Relaxed structures: Fm-3m SrF2(111) on F-43m BAs(111)B

3 cells of SrF2(111) on 4 of BAs(111)B, with [11-2] along [10-1]; the film is strained by −4.4% and −4.4% in the plane and +4.4% along its normal. The learned potential PET-MAD placed the film on the substrate, for up to three pairs of terminations. DFT then relaxed up to 6 Å on each side of the interface, with the rest of the substrate held and the rest of the film rigid, and the same atoms of each slab alone.

The interface (32 As, 32 B, 36 F and 18 Sr atoms), relaxed in r2SCAN+rVV10:
118
Lattice="6.7606 0 0 -3.3803 5.8548 0 0 0 56" pbc="T T F"
B 1.694 1.057 7.137
B 0.07 3.866 7.136
B 3.316 3.871 7.138
As -0.113 1.885 7.279
As 3.495 1.893 7.277
As -1.687 4.883 7.338
As 1.692 5.016 7.277
B -0.004 1.949 9.427
B 3.39 1.949 9.427
B 1.693 4.89 9.426
B -1.687 4.881 9.484
As -0.001 0.005 10.133
As 3.387 0.005 10.132
As -1.688 2.926 10.132
As 1.693 2.931 10.118
B 0 0 12.19
B 3.38 0 12.19
B -1.69 2.927 12.19
B 1.69 2.927 12.19
As 1.69 0.976 12.88
As 5.07 0.976 12.88
As 0 3.903 12.88
As 3.38 3.903 12.88
B 1.69 0.976 14.95
B 5.07 0.976 14.95
B 0 3.903 14.95
B 3.38 3.903 14.95
As 0 1.952 15.64
As 3.38 1.952 15.64
As -1.69 4.879 15.64
As 1.69 4.879 15.64
B 0 1.952 17.71
B 3.38 1.952 17.71
B -1.69 4.879 17.71
B 1.69 4.879 17.71
As 0 0 18.4
As 3.38 0 18.4
As -1.69 2.927 18.4
As 1.69 2.927 18.4
B 0 0 20.47
B 3.38 0 20.47
B -1.69 2.927 20.47
B 1.69 2.927 20.47
As 1.69 0.976 21.16
As 5.07 0.976 21.16
As 0 3.903 21.16
As 3.38 3.903 21.16
B 1.696 0.979 23.236
B 5.064 0.981 23.237
B 0 3.904 23.21
B 3.379 3.897 23.236
As 0.001 1.947 23.884
As -1.696 4.881 23.881
As 1.694 4.884 23.883
As 3.379 1.953 24.03
B 0.002 1.899 25.908
B -1.737 4.905 25.903
B 1.737 4.909 25.907
B 3.377 1.954 26.317
As -1.569 2.995 26.709
As 1.568 3.004 26.715
As -0.004 5.718 26.709
As 0.003 0 26.779
B -0.011 3.911 27.968
F -0.024 3.92 29.426
F 3.351 1.978 29.697
F 6.724 0.028 29.992
Sr 2.19 0.108 30.501
Sr 5.544 1.91 30.516
Sr 2.311 3.913 30.512
F 1.052 2.083 31.426
F -2.169 3.916 31.426
F 1.02 5.787 31.426
F 2.201 0.059 33.036
F 5.581 1.946 33.039
F 2.258 3.929 33.038
Sr 4.468 0.015 33.961
Sr 1.087 1.987 33.961
Sr 4.486 3.932 33.962
F 6.727 0.026 34.877
F 3.347 1.978 34.877
F -0.033 3.929 34.877
F 4.475 0.028 36.52
F 1.094 1.979 36.52
F 4.475 3.931 36.52
Sr 6.728 0.028 37.438
Sr 3.348 1.979 37.438
Sr -0.032 3.931 37.438
F 2.22 0.026 38.356
F 5.6 1.978 38.356
F 2.22 3.929 38.356
F 6.728 0.028 39.999
F 3.348 1.979 39.999
F -0.033 3.931 39.999
Sr 2.221 0.028 40.917
Sr 5.601 1.979 40.917
Sr 2.221 3.931 40.917
F 4.474 0.026 41.835
F 1.093 1.978 41.835
F 4.474 3.929 41.835
F 2.221 0.028 43.478
F 5.601 1.979 43.478
F 2.221 3.931 43.478
Sr 4.471 0.028 44.399
Sr 1.09 1.98 44.399
Sr 4.471 3.931 44.399
F 6.728 0.027 45.322
F 3.348 1.979 45.322
F -0.033 3.93 45.322
F 4.475 0.024 46.934
F 1.095 1.976 46.934
F 4.475 3.927 46.934
Sr 6.727 0.022 47.866
Sr 3.347 1.974 47.866
Sr -0.033 3.925 47.866
F 2.221 0.024 48.791
F 5.602 1.976 48.791
F 2.221 3.927 48.791

The strained slab of Fm-3m SrF2(111) alone (36 F and 18 Sr atoms), relaxed in r2SCAN+rVV10:
54
Lattice="6.7606 0 0 -3.3803 5.8548 0 0 0 33.6" pbc="T T F"
F 6.726 0.033 7.191
F 3.344 1.985 7.191
F -0.034 3.935 7.19
Sr 2.218 0.031 8.114
Sr 5.597 1.983 8.114
Sr 2.217 3.935 8.115
F 4.471 0.031 9.044
F 1.09 1.982 9.045
F 4.472 3.934 9.045
F 2.218 0.031 10.654
F 5.598 1.982 10.655
F 2.217 3.935 10.655
Sr 4.469 0.031 11.578
Sr 1.09 1.982 11.575
Sr 4.47 3.934 11.575
F 6.723 0.031 12.496
F 3.343 1.982 12.496
F -0.037 3.934 12.496
F 4.471 0.032 14.14
F 1.09 1.984 14.14
F 4.471 3.936 14.14
Sr 6.724 0.032 15.058
Sr 3.344 1.984 15.058
Sr -0.036 3.935 15.058
F 2.216 0.031 15.975
F 5.597 1.982 15.975
F 2.216 3.934 15.975
F 6.724 0.032 17.619
F 3.344 1.984 17.619
F -0.036 3.936 17.619
Sr 2.217 0.032 18.537
Sr 5.598 1.984 18.537
Sr 2.217 3.935 18.537
F 4.47 0.031 19.454
F 1.09 1.982 19.454
F 4.47 3.934 19.454
F 2.217 0.032 21.098
F 5.598 1.984 21.098
F 2.217 3.936 21.098
Sr 4.467 0.032 22.019
Sr 1.086 1.984 22.019
Sr 4.467 3.936 22.019
F 6.724 0.031 22.942
F 3.344 1.983 22.942
F -0.036 3.935 22.942
F 4.471 0.029 24.554
F 1.091 1.98 24.554
F 4.471 3.932 24.554
Sr 6.724 0.026 25.486
Sr 3.343 1.978 25.486
Sr -0.037 3.93 25.486
F 2.218 0.028 26.41
F 5.598 1.98 26.41
F 2.218 3.931 26.41

The interface (32 As, 32 B, 36 F and 18 Sr atoms), relaxed in r2SCAN+rVV10:
118
Lattice="6.7606 0 0 -3.3803 5.8548 0 0 0 57.6" pbc="T T F"
As -1.663 2.957 7.019
B -0.207 2.083 8.519
B 3.59 2.071 8.504
B -1.675 4.649 8.569
B 1.708 4.897 8.799
As 0.042 0.033 9.031
As 3.376 0.027 9.028
As 1.701 2.928 9.029
As 5.049 2.938 9.664
B 0.003 0.014 11.234
B 3.379 0.015 11.232
B 1.688 2.916 11.25
B 5.074 2.916 11.581
As 5.07 0.942 12.012
As 1.693 0.97 11.951
As 0.021 3.933 12.009
As 3.356 3.918 12.005
B 1.69 0.976 14.067
B 5.07 0.976 14.067
B 0 3.903 14.067
B 3.38 3.903 14.067
As 0 1.952 14.757
As 3.38 1.952 14.757
As -1.69 4.879 14.757
As 1.69 4.879 14.757
B 0 1.952 16.827
B 3.38 1.952 16.827
B -1.69 4.879 16.827
B 1.69 4.879 16.827
As 0 0 17.517
As 3.38 0 17.517
As -1.69 2.927 17.517
As 1.69 2.927 17.517
B 0 0 19.587
B 3.38 0 19.587
B -1.69 2.927 19.587
B 1.69 2.927 19.587
As 1.69 0.976 20.277
As 5.07 0.976 20.277
As 0 3.903 20.277
As 3.38 3.903 20.277
B 1.69 0.976 22.347
B 5.07 0.976 22.347
B 0 3.903 22.347
B 3.38 3.903 22.347
As 0 1.952 23.037
As 3.38 1.952 23.037
As -1.69 4.879 23.037
As 1.69 4.879 23.037
B 3.378 1.952 24.984
B -0.004 1.939 25.158
B -1.7 4.887 25.157
B 1.702 4.883 25.157
As 3.386 0.054 25.794
As 1.733 2.896 25.796
As 5.02 2.904 25.795
As -3.379 5.854 25.886
B 3.396 0.935 27.666
B 2.48 2.447 27.672
B 4.247 2.482 27.668
B -3.368 5.848 27.946
As 5.096 0.947 28.943
As 1.65 0.969 28.944
As 3.384 3.94 28.945
F -0.007 3.9 31.416
F 3.376 1.947 31.541
F 3.374 5.851 31.486
Sr 5.629 1.957 32.387
Sr 2.239 3.896 32.384
Sr -1.126 5.846 32.386
F 1.114 1.948 33.31
F 4.504 3.906 33.31
F 1.124 5.845 33.31
F 5.625 1.949 34.913
F 2.246 3.897 34.912
F -1.132 5.851 34.912
Sr 1.119 1.947 35.836
Sr 4.499 3.9 35.836
Sr 1.12 5.851 35.836
F 3.373 1.947 36.747
F -0.008 3.899 36.747
F 3.373 5.851 36.747
F 1.12 1.949 38.391
F 4.5 3.9 38.391
F 1.12 5.852 38.391
Sr 3.374 1.949 39.309
Sr -0.007 3.9 39.309
Sr 3.374 5.852 39.309
F 5.626 1.947 40.226
F 2.246 3.899 40.226
F -1.134 5.851 40.226
F 3.374 1.949 41.87
F -0.007 3.9 41.87
F 3.374 5.852 41.87
Sr 5.627 1.949 42.788
Sr 2.247 3.9 42.788
Sr -1.133 5.852 42.788
F 1.119 1.947 43.705
F 4.499 3.899 43.705
F 1.119 5.851 43.705
F 5.627 1.949 45.349
F 2.247 3.9 45.349
F -1.133 5.852 45.349
Sr 1.116 1.949 46.27
Sr 4.496 3.9 46.27
Sr 1.116 5.852 46.27
F 3.373 1.948 47.193
F -0.007 3.9 47.193
F 3.373 5.851 47.193
F 1.121 1.945 48.805
F 4.501 3.897 48.805
F 1.121 5.848 48.805
Sr 3.373 1.943 49.737
Sr -0.008 3.895 49.737
Sr 3.373 5.846 49.737
F 5.628 1.945 50.661
F 2.247 3.897 50.661
F -1.133 5.848 50.661
